Relaxed structures: P-4m2 AlInP2(112) [zincblende (110)] on R-3m CdCN2(11-20)

2 cells of AlInP2(112) on 3 of CdCN2(11-20), with [02-1] along [4-40-1]; the film is strained by +1.7% and −3.2% in the plane and +0.5% along its normal. The learned potential PET-MAD placed the film on the substrate, for up to three pairs of terminations. DFT then relaxed up to 6 Å on each side of the interface, with the rest of the substrate held and the rest of the film rigid, and the same atoms of each slab alone.

The interface (18 Al, 33 C, 33 Cd, 18 In, 66 N and 36 P atoms), relaxed in r2SCAN+rVV10:
204
Lattice="-7.6398 5.6427 0 -8.178 -5.6427 0 0 0 50.4" pbc="T T F"
N -7.736 -3.518 7.171
C -6.721 -2.825 7.159
N -10.979 -2.129 7.169
N -5.707 -2.129 7.169
N -10.103 2.125 7.171
N -4.831 2.125 7.171
C -9.088 2.818 7.159
C -3.815 2.818 7.159
N -8.074 3.514 7.169
Cd -15.811 -0.002 7.37
Cd -10.538 -0.002 7.37
Cd -5.266 -0.002 7.37
Cd -9.358 -2.82 8.789
Cd -4.085 -2.82 8.789
Cd -6.453 2.823 8.789
N -14.257 -0.567 8.991
N -8.985 -0.567 8.991
N -3.712 -0.567 8.991
C -13.174 0.001 8.974
C -7.901 0.001 8.974
C -2.629 0.001 8.974
N -12.092 0.571 8.985
N -6.819 0.571 8.985
N -1.547 0.571 8.985
Cd -8.176 -5.642 10.718
N -7.852 -3.313 10.661
C -6.726 -2.821 10.667
N -10.873 -2.328 10.661
N -5.6 -2.328 10.661
Cd -10.543 0 10.718
Cd -5.27 0 10.718
N -10.219 2.33 10.661
N -4.946 2.33 10.661
C -9.093 2.821 10.667
C -3.82 2.821 10.667
N -7.967 3.315 10.661
Cd -9.362 -2.821 12.432
Cd -4.089 -2.821 12.432
N -14.316 -0.476 12.432
N -9.043 -0.476 12.432
N -3.77 -0.476 12.432
C -13.182 0 12.432
C -7.909 0 12.432
C -2.636 0 12.432
N -12.047 0.476 12.432
N -6.775 0.476 12.432
N -1.502 0.476 12.432
Cd -6.456 2.821 12.432
N -7.859 -3.297 14.199
C -6.725 -2.821 14.199
N -10.864 -2.346 14.199
N -5.591 -2.345 14.199
Cd -10.545 0 14.199
Cd -5.273 0 14.199
Cd 0 0 14.199
N -10.227 2.346 14.199
N -4.954 2.346 14.199
C -9.092 2.821 14.199
C -3.82 2.821 14.199
N -7.958 3.297 14.199
Cd -9.362 -2.821 15.965
Cd -4.089 -2.821 15.965
N -14.316 -0.476 15.965
N -9.043 -0.476 15.965
N -3.77 -0.476 15.965
C -13.182 0 15.965
C -7.909 0 15.965
C -2.636 0 15.965
N -12.047 0.476 15.965
N -6.775 0.476 15.965
N -1.502 0.476 15.965
Cd -6.456 2.821 15.965
N -7.859 -3.297 17.732
C -6.725 -2.821 17.732
N -10.864 -2.346 17.732
N -5.591 -2.346 17.732
Cd -10.545 0 17.732
Cd -5.273 0 17.732
Cd 0 0 17.732
N -10.227 2.346 17.732
N -4.954 2.346 17.732
C -9.092 2.821 17.732
C -3.82 2.821 17.732
N -7.958 3.297 17.732
Cd -9.362 -2.821 19.498
Cd -4.089 -2.821 19.498
N -14.316 -0.476 19.498
N -9.043 -0.476 19.498
N -3.77 -0.476 19.498
C -13.182 0 19.498
C -7.909 0 19.498
C -2.636 0 19.498
N -12.047 0.476 19.498
N -6.775 0.476 19.498
N -1.502 0.476 19.498
Cd -6.456 2.821 19.498
N -5.62 -2.334 21.096
C -6.746 -2.795 21.213
Cd -10.583 -0.072 21.24
Cd -5.268 0.003 21.248
N -4.988 2.353 21.194
C -3.849 2.804 21.227
Cd -8.179 -5.574 21.287
N -7.886 -3.251 21.34
N -10.881 -2.392 21.275
N -10.193 2.288 21.261
C -9.087 2.823 21.298
N -7.981 3.354 21.323
C -7.99 -0.021 22.948
N -6.883 0.491 22.875
Cd -11.622 2.792 22.945
N -9.116 -0.513 23.025
N -3.708 -0.503 22.987
C -2.595 0.008 23.049
Cd -9.414 -2.815 23.125
N -14.392 -0.376 23.136
C -13.222 0.001 23.112
N -12.055 0.387 23.083
N -1.468 0.503 23.103
Cd -6.556 2.9 23.055
N -5.83 -2.425 23.988
N -4.92 2.163 24.302
C -3.838 2.639 24.544
C -6.786 -2.813 24.572
Cd -5.409 0.017 24.597
Cd -10.568 0.028 24.763
N -10.925 -2.519 24.877
N -10.301 2.457 24.923
Cd -8.16 -5.378 24.964
C -9.08 2.606 25.014
N -7.827 -3.116 25.223
N -7.875 2.768 25.174
P -13.601 -0.779 26.575
P -5.689 -0.946 26.835
Al -7.754 -2.17 26.88
In -3.446 -2.064 26.886
P -9.394 -0.501 26.937
P -1.466 -0.512 26.91
Al -7.351 3.533 26.896
In -11.42 -1.982 27.068
In -13.404 0.601 28.695
P -7.794 -3.561 28.782
In -5.468 0.617 28.81
P -7.492 2.081 28.76
Al -9.425 0.715 28.924
Al -1.51 0.679 28.913
P -11.311 2.087 28.916
P -3.4 2.071 28.98
P -1.706 -0.762 30.788
P -9.611 -0.746 30.786
In -7.54 -2.153 30.862
Al -3.643 -2.163 30.863
Al -11.56 -2.135 30.89
P -13.387 -0.664 30.919
In -7.253 3.494 30.851
P -5.477 -0.705 30.962
P -11.456 2.091 32.789
P -3.547 2.091 32.789
Al -13.379 0.676 32.89
In -9.399 0.667 32.869
Al -5.47 0.676 32.89
In -1.49 0.667 32.869
P -7.59 -3.529 32.971
P -7.321 2.114 32.971
P -13.556 -0.731 34.805
P -5.647 -0.731 34.805
In -11.5 -2.154 34.884
In -3.591 -2.154 34.884
Al -7.571 -2.146 34.905
Al -7.302 3.497 34.905
P -9.421 -0.708 34.987
P -1.512 -0.708 34.987
P -7.748 -3.552 36.82
P -7.479 2.091 36.82
In -13.332 0.667 36.899
Al -9.403 0.676 36.92
In -5.423 0.667 36.899
Al -1.494 0.676 36.92
P -11.253 2.114 37.002
P -3.344 2.114 37.002
Al -11.493 -2.126 38.907
In -7.53 -2.127 38.877
Al -3.584 -2.126 38.907
P -9.579 -0.684 38.866
P -1.67 -0.684 38.866
In -7.261 3.516 38.877
P -13.352 -0.69 39.037
P -5.443 -0.69 39.037
P -11.412 2.089 40.818
P -3.503 2.089 40.818
P -7.554 -3.509 41.007
Al -13.347 0.699 41.004
In -9.356 0.67 41.041
Al -5.438 0.699 41.004
In -1.447 0.67 41.041
P -7.285 2.134 41.007
In -11.485 -1.76 42.538
In -3.576 -1.76 42.538
Al -7.478 -1.711 42.5
Al -7.209 3.932 42.5
P -13.523 -0.455 43.068
P -5.615 -0.455 43.068
P -9.373 -0.642 43.249
P -1.464 -0.642 43.249

The strained slab of P-4m2 AlInP2(112) [zincblende (110)] alone (18 Al, 18 In and 36 P atoms), relaxed in r2SCAN+rVV10:
72
Lattice="-7.6398 5.6427 0 -8.178 -5.6427 0 0 0 30.24" pbc="T T F"
P -13.596 -0.67 6.756
P -5.687 -0.67 6.756
P -9.427 -0.431 6.931
P -1.518 -0.431 6.931
In -11.475 -1.76 7.44
In -3.566 -1.76 7.441
Al -7.608 -1.721 7.518
Al -7.339 3.922 7.518
In -13.383 0.666 8.936
In -5.474 0.666 8.936
P -7.793 -3.533 8.987
Al -9.445 0.681 9.018
Al -1.536 0.681 9.018
P -7.525 2.11 8.986
P -11.302 2.107 9.197
P -3.393 2.107 9.196
P -9.619 -0.707 10.978
P -1.711 -0.707 10.978
Al -11.553 -2.121 11.119
In -7.55 -2.127 11.1
Al -3.645 -2.121 11.119
P -13.396 -0.657 11.142
P -5.488 -0.657 11.142
In -7.28 3.515 11.1
P -11.467 2.1 13.01
P -3.559 2.1 13.01
Al -13.391 0.685 13.11
In -9.411 0.677 13.089
Al -5.482 0.685 13.11
In -1.502 0.677 13.089
P -7.602 -3.52 13.192
P -7.332 2.123 13.192
P -13.568 -0.721 15.025
P -5.659 -0.721 15.025
In -11.512 -2.145 15.104
Al -7.583 -2.136 15.125
In -3.603 -2.145 15.104
Al -7.314 3.506 15.125
P -9.433 -0.698 15.207
P -1.524 -0.698 15.207
P -7.76 -3.543 17.04
P -7.491 2.1 17.04
In -13.343 0.677 17.12
Al -9.415 0.685 17.141
In -5.434 0.677 17.12
Al -1.506 0.685 17.141
P -11.265 2.123 17.222
P -3.356 2.123 17.222
Al -11.505 -2.117 19.128
In -7.542 -2.117 19.098
Al -3.596 -2.117 19.128
P -9.591 -0.675 19.087
P -1.682 -0.675 19.087
In -7.273 3.526 19.098
P -13.364 -0.681 19.257
P -5.455 -0.681 19.257
P -11.424 2.098 21.039
P -3.515 2.098 21.039
P -7.566 -3.499 21.228
Al -13.359 0.708 21.224
Al -5.45 0.708 21.224
P -7.296 2.143 21.228
In -9.368 0.679 21.262
In -1.459 0.679 21.262
Al -7.49 -1.702 22.721
Al -7.221 3.941 22.721
In -11.496 -1.751 22.759
In -3.588 -1.751 22.759
P -13.535 -0.446 23.288
P -5.626 -0.446 23.288
P -9.385 -0.633 23.469
P -1.476 -0.633 23.469
